Relaxed point defects in SrKSiTe3 (Cmce)

Each is one defect in a periodic cell, named by the atoms that it adds and removes. Nearby atoms may have rearranged, and its site needn't be the most stable one. Unless it was free, the lattice is the bulk crystal's, which may come from another functional.

Te in place of one Si atom (K8Si7Sr8Te25, charge -4), loosely relaxed in r2SCAN:
48
Lattice="-12.8298 0 0 -6.4149 -7.7574 9.1657 -6.4149 7.7574 9.1657" pbc="T T T"
Te -6.713 -0.846 1.497
Sr -3.441 -0.356 2.022
Sr -9.863 -0.369 2.497
Te -13.111 -0.934 2.867
Si -6.494 -1.156 3.998
Te -4.308 2.155 4.136
Te -8.508 2.187 4.355
Te -4.371 -2.347 4.562
Te -8.558 -2.283 4.946
Si -6.381 0.961 4.947
K -6.34 4.77 5.852
Te -12.715 0.759 6.01
K -12.897 -2.975 6.085
Sr -9.714 0.195 6.914
Sr -15.74 0.323 6.916
Te -6.201 0.548 7.408
K -5.952 -3.022 7.745
K -13.096 4.092 7.654
Te -8.662 5.704 8.523
Te -15.249 -2.386 8.628
Si -6.498 -6.637 8.804
Te -17.206 5.631 8.825
Te -10.83 -2.159 8.867
Si -12.957 -0.438 9.303
Te -8.842 1.94 9.321
Te -8.614 -5.398 9.392
Si -19.406 6.678 9.517
Te -15.273 2.103 9.615
Te -17.241 -5.55 9.739
Te -11.532 2.148 9.936
K -18.609 2.857 10.32
K -13.035 -4.292 10.593
Te -19.387 -1.122 10.928
Sr -16.087 -0.596 11.243
Sr -9.837 -0.305 11.453
Te -13.028 -0.983 12.134
K -19.545 -4.769 12.461
K -13.437 2.802 12.552
Te -17.206 2.19 13.347
Si -19.327 -1.11 13.43
Te -21.407 2.243 13.563
Te -17.222 -2.246 14.188
Si -19.293 1.087 14.233
Te -21.481 -2.147 14.263
Te -12.718 0.966 15.443
Sr -15.994 0.495 15.87
Sr -22.372 0.497 16.244
Te -19.145 0.983 16.765

Te in place of one Si atom (K8Si7Sr8Te25, charge +1, atomic moments summing to 0.6 μB), relaxed in r2SCAN:
48
Lattice="-12.8298 0 0 -6.4149 -7.7574 9.1657 -6.4149 7.7574 9.1657" pbc="T T T"
Te -6.55 -0.956 1.666
Sr -3.305 -0.455 2.19
Sr -9.738 -0.442 2.444
Te -12.972 -1.116 2.974
Te -4.309 2.19 4.12
Si -6.45 -1.124 4.199
Te -8.524 2.223 4.276
Te -4.315 -2.293 4.86
Te -8.545 -2.274 5.026
Si -6.402 1.064 4.982
Te -12.739 0.499 5.777
K -6.295 4.701 5.927
K -12.697 -3.162 6.081
Sr -16.018 0.333 6.693
Sr -9.512 0.371 6.903
Te -6.323 0.86 7.511
K -6.343 -3.087 7.79
K -12.736 4.894 7.801
Te -12.812 1.305 8.568
Te -8.492 5.495 8.722
Si -6.401 -6.658 8.792
Te -14.919 -2.184 8.813
Te -17.134 5.516 8.882
Te -10.694 -2.171 8.962
Te -15.355 2.341 9.375
Te -8.55 -5.559 9.501
Te -10.323 2.385 9.529
Si -19.257 6.663 9.57
Te -17.139 -5.556 9.671
Si -12.832 -1.107 9.652
K -12.931 -4.822 10.525
K -19.293 2.985 10.578
Te -19.333 -0.89 10.825
Sr -16.155 -0.345 11.405
Sr -9.623 -0.282 11.607
Te -12.91 -0.605 12.107
K -12.932 3.133 12.24
K -19.371 -4.623 12.347
Si -19.259 -1.086 13.36
Te -17.115 2.235 13.395
Te -21.341 2.272 13.546
Te -17.126 -2.248 14.047
Te -21.373 -2.204 14.188
Si -19.216 1.082 14.196
Te -12.725 0.948 15.425
Sr -15.948 0.38 15.957
Sr -22.379 0.405 16.182
Te -19.132 0.857 16.727

Te in place of one Si atom (K8Si7Sr8Te25, charge -1, atomic moments summing to 0.6 μB), relaxed in r2SCAN:
48
Lattice="-12.8298 0 0 -6.4149 -7.7574 9.1657 -6.4149 7.7574 9.1657" pbc="T T T"
Te -6.497 -0.971 1.623
Sr -3.258 -0.42 2.199
Sr -9.698 -0.388 2.37
Te -12.912 -0.874 2.9
Si -6.437 -1.148 4.15
Te -8.504 2.213 4.241
Te -4.304 2.173 4.153
Te -4.296 -2.285 4.848
Te -8.555 -2.266 4.956
Si -6.404 1.022 4.965
Te -12.77 0.721 5.938
K -12.759 -2.978 5.953
K -6.324 4.633 5.977
Sr -15.93 0.37 6.796
Sr -9.653 0.412 6.919
Te -6.365 0.763 7.461
K -6.369 -3.032 7.749
K -12.71 4.763 7.827
Te -8.505 5.615 8.673
Si -6.404 -6.576 8.776
Te -14.882 -2.172 8.835
Te -17.142 5.606 8.811
Te -10.761 -2.142 8.922
Te -12.866 1.586 9.171
Te -8.555 -5.469 9.504
Te -15.745 2.086 9.533
Si -19.258 6.742 9.524
Te -17.122 -5.464 9.617
Te -9.956 2.138 9.631
Si -12.844 -0.977 9.701
K -19.295 2.893 10.436
K -12.86 -4.711 10.54
Te -19.305 -1.025 10.891
Sr -16.127 -0.469 11.483
Sr -9.614 -0.406 11.605
Te -12.884 -0.868 12.237
K -19.333 -4.727 12.433
K -12.882 3.021 12.354
Si -19.259 -1.12 13.425
Te -17.161 2.213 13.427
Te -21.316 2.236 13.549
Te -17.132 -2.26 14.166
Te -21.359 -2.244 14.27
Si -19.225 1.056 14.264
Te -12.751 1.04 15.413
Sr -15.971 0.446 15.991
Sr -22.398 0.44 16.156
Te -19.16 0.831 16.797

Te in place of one Si atom (K8Si7Sr8Te25, charge -3, atomic moments summing to 0.6 μB), loosely relaxed in r2SCAN:
48
Lattice="-12.8298 0 0 -6.4149 -7.7574 9.1657 -6.4149 7.7574 9.1657" pbc="T T T"
Te -6.542 -1.017 1.576
Sr -3.296 -0.424 2.177
Sr -9.693 -0.326 2.369
Te -12.918 -0.818 2.883
Si -6.458 -1.146 4.097
Te -4.28 2.16 4.118
Te -8.488 2.23 4.232
Te -4.354 -2.311 4.809
Si -6.38 1.021 4.927
Te -8.59 -2.177 5.003
K -12.848 -2.86 5.981
Te -12.852 0.858 5.986
K -6.313 4.643 5.952
Sr -15.849 0.379 6.921
Sr -9.808 0.385 6.854
Te -6.3 0.783 7.415
K -13.238 4.112 7.658
K -6.255 -2.889 7.842
Si -6.425 -6.619 8.729
Te -15.041 -2.275 8.721
Te -8.509 5.653 8.655
Te -17.095 5.619 8.82
Te -10.837 -2.1 8.852
Te -8.565 -5.465 9.413
Te -9.137 2.037 9.425
Si -12.95 -0.676 9.536
Si -19.255 6.725 9.534
Te -17.158 -5.473 9.58
Te -15.331 2.017 9.71
Te -11.888 1.938 9.892
K -18.747 2.896 10.439
K -12.885 -4.476 10.539
Te -19.388 -0.961 10.921
Sr -16.124 -0.604 11.389
Sr -9.848 -0.287 11.518
Te -13.017 -1.145 12.171
K -19.429 -4.771 12.421
K -13.506 2.911 12.627
Si -19.334 -1.1 13.43
Te -17.164 2.165 13.467
Te -21.336 2.283 13.587
Te -17.261 -2.306 14.197
Te -21.501 -2.171 14.165
Si -19.27 1.065 14.302
Te -12.755 0.872 15.377
Sr -16.015 0.372 15.971
Sr -22.392 0.461 16.146
Te -19.183 0.838 16.827
